Relaxed structures: I-4 ZnIn2Se4(100) on Fd-3m Si(110)

1 cell of ZnIn2Se4(100) on 3 of Si(110), with [010] along [001]; the film is strained by −0.2% and −4.8% in the plane and +3.2% along its normal. The learned potential PET-MAD placed the film on the substrate, for up to three pairs of terminations. DFT then relaxed up to 6 Å on each side of the interface, with the rest of the substrate held and the rest of the film rigid, and the same atoms of each slab alone.

The interface (6 H, 16 In, 32 Se, 72 Si and 8 Zn atoms), relaxed in r2SCAN+rVV10:
134
Lattice="0 5.431 0 -11.5209 0 0 0 0 60.48" pbc="T T F"
H -11.513 2.223 6.668
H -7.673 2.223 6.668
H -3.832 2.223 6.668
H -9.589 4.58 6.668
H -5.749 4.58 6.668
H -1.909 4.58 6.668
Si -9.593 0.02 7.883
Si -5.753 0.02 7.883
Si -1.913 0.02 7.883
Si -11.513 1.355 7.884
Si -7.672 1.355 7.884
Si -3.832 1.355 7.884
Si -11.515 2.723 9.784
Si -7.675 2.723 9.784
Si -3.834 2.723 9.784
Si -9.594 4.077 9.782
Si -5.754 4.077 9.782
Si -1.914 4.077 9.782
Si -9.599 0.004 11.698
Si -5.758 0.004 11.698
Si -1.918 0.004 11.698
Si -11.517 1.359 11.696
Si -7.677 1.359 11.696
Si -3.836 1.359 11.696
Si -7.681 2.716 13.611
Si -3.84 2.716 13.611
Si 0 2.716 13.611
Si -9.601 4.073 13.611
Si -5.76 4.073 13.611
Si -1.92 4.073 13.611
Si -9.601 0 15.531
Si -5.76 0 15.531
Si -1.92 0 15.531
Si -7.681 1.358 15.531
Si -3.84 1.358 15.531
Si 0 1.358 15.531
Si -7.681 2.716 17.451
Si -3.84 2.716 17.451
Si 0 2.716 17.451
Si -9.601 4.073 17.451
Si -5.76 4.073 17.451
Si -1.92 4.073 17.451
Si -9.601 0 19.371
Si -5.76 0 19.371
Si -1.92 0 19.371
Si -7.681 1.358 19.371
Si -3.84 1.358 19.371
Si 0 1.358 19.371
Si -7.681 2.716 21.291
Si -3.84 2.716 21.291
Si 0 2.716 21.291
Si -9.601 4.073 21.291
Si -5.76 4.073 21.291
Si -1.92 4.073 21.291
Si -9.601 0 23.212
Si -5.76 0 23.212
Si -1.92 0 23.212
Si -7.681 1.358 23.212
Si -3.84 1.358 23.212
Si 0 1.358 23.212
Si -9.602 3.997 25.039
Si -7.639 2.717 25.144
Si -0.076 2.752 25.067
Si -5.722 4.089 25.148
Si -3.816 2.673 25.22
Si -1.964 4.119 25.197
Si -9.652 0.075 26.774
Si -0.066 1.346 26.904
Si -5.737 0.039 27.064
Si -7.73 1.354 27.065
Si -3.786 1.355 27.251
Si -1.9 5.31 27.277
Si -9.696 4.303 28.696
Si -11.367 2.636 28.817
Si -7.808 2.839 28.92
Si -5.788 3.982 28.856
Si -3.824 2.673 29.281
Si -1.774 3.954 29.393
Se -10.293 0.88 30.104
Se -6.624 5.271 30.532
Zn -0.632 5.114 31.265
In -4.581 1.231 31.465
In -8.01 3.007 31.514
Se -9.965 4.398 32.635
Se -1.204 1.702 32.7
Se -3.801 4.424 32.817
Se -6.556 1.739 33.222
In -11.103 2.959 34.401
In -2.445 0.358 34.496
Zn -5.277 3.317 34.482
Se -6.856 4.652 35.743
Se -9.521 1.5 35.825
Se -3.762 1.998 35.973
Se -1.04 4.362 36.093
Zn -11.063 0.391 37.371
In -5.254 0.409 37.368
In -8.161 3.119 37.387
Se -1.029 1.843 38.664
Se -3.773 4.264 38.789
Se -9.523 4.714 38.916
Se -6.801 1.646 39.036
In -2.401 0.404 40.33
In -11.015 3.124 40.311
Zn -5.303 3.106 40.313
Se -6.79 4.559 41.607
Se -9.534 1.549 41.732
Se -3.762 1.998 41.859
Se -1.04 4.362 41.979
Zn -11.063 0.391 43.256
In -5.254 0.409 43.254
In -8.161 3.119 43.273
Se -1.029 1.843 44.55
Se -3.773 4.264 44.674
Se -9.523 4.714 44.801
Se -6.801 1.646 44.922
In -2.401 0.404 46.216
In -11.015 3.124 46.196
Zn -5.303 3.106 46.199
Se -6.79 4.559 47.493
Se -9.534 1.549 47.617
Se -3.762 1.998 47.744
Se -1.04 4.362 47.864
Zn -11.058 0.417 49.133
In -5.238 0.379 49.138
In -8.151 3.107 49.155
Se -1.159 1.673 50.461
Se -3.671 4.333 50.552
Se -9.505 4.709 50.705
Se -6.802 1.637 50.813
Zn -4.939 2.785 51.84
In -11.478 3.462 51.764
In -2.547 0.408 52.451
Se -4.085 1.87 53.779
Se -0.807 4.538 53.827

The strained slab of I-4 ZnIn2Se4(100) alone (16 In, 32 Se and 8 Zn atoms), relaxed in r2SCAN+rVV10:
56
Lattice="0 5.431 0 -11.5209 0 0 0 0 38.4" pbc="T T F"
Se -9.852 1.657 7.212
Se -6.55 4.398 7.164
In -8.305 3.116 8.522
In -5.733 0.071 9.225
Zn -10.672 0.731 9.162
Se -1.041 1.869 10.176
Se -3.747 4.263 10.288
Se -6.926 1.851 10.532
Se -9.404 4.614 10.452
In -10.999 3.142 11.838
Zn -5.294 3.105 11.847
In -2.392 0.416 11.852
Se -6.797 4.584 13.13
Se -9.532 1.532 13.256
Se -3.765 1.999 13.379
Se -1.043 4.362 13.499
Zn -11.066 0.391 14.776
In -5.257 0.409 14.774
In -8.164 3.119 14.793
Se -1.032 1.843 16.07
Se -3.776 4.264 16.195
Se -9.525 4.714 16.322
Se -6.803 1.647 16.442
In -2.403 0.404 17.736
In -11.017 3.125 17.716
Zn -5.306 3.107 17.719
Se -6.792 4.559 19.013
Se -9.536 1.549 19.137
Se -3.765 1.999 19.264
Se -1.043 4.362 19.384
Zn -11.066 0.391 20.662
In -5.257 0.409 20.659
In -8.164 3.119 20.679
Se -1.032 1.843 21.956
Se -3.776 4.264 22.08
Se -9.525 4.714 22.207
Se -6.803 1.647 22.327
In -2.403 0.404 23.621
In -11.017 3.125 23.602
Zn -5.306 3.107 23.605
Se -6.792 4.559 24.898
Se -9.536 1.549 25.023
Se -3.765 1.999 25.15
Se -1.043 4.362 25.27
Zn -11.06 0.417 26.539
In -5.24 0.38 26.544
In -8.154 3.108 26.56
Se -1.162 1.673 27.866
Se -3.674 4.333 27.957
Se -9.507 4.709 28.11
Se -6.805 1.637 28.219
Zn -4.941 2.786 29.246
In -11.481 3.462 29.169
In -2.55 0.409 29.857
Se -4.088 1.87 31.185
Se -0.81 4.538 31.232
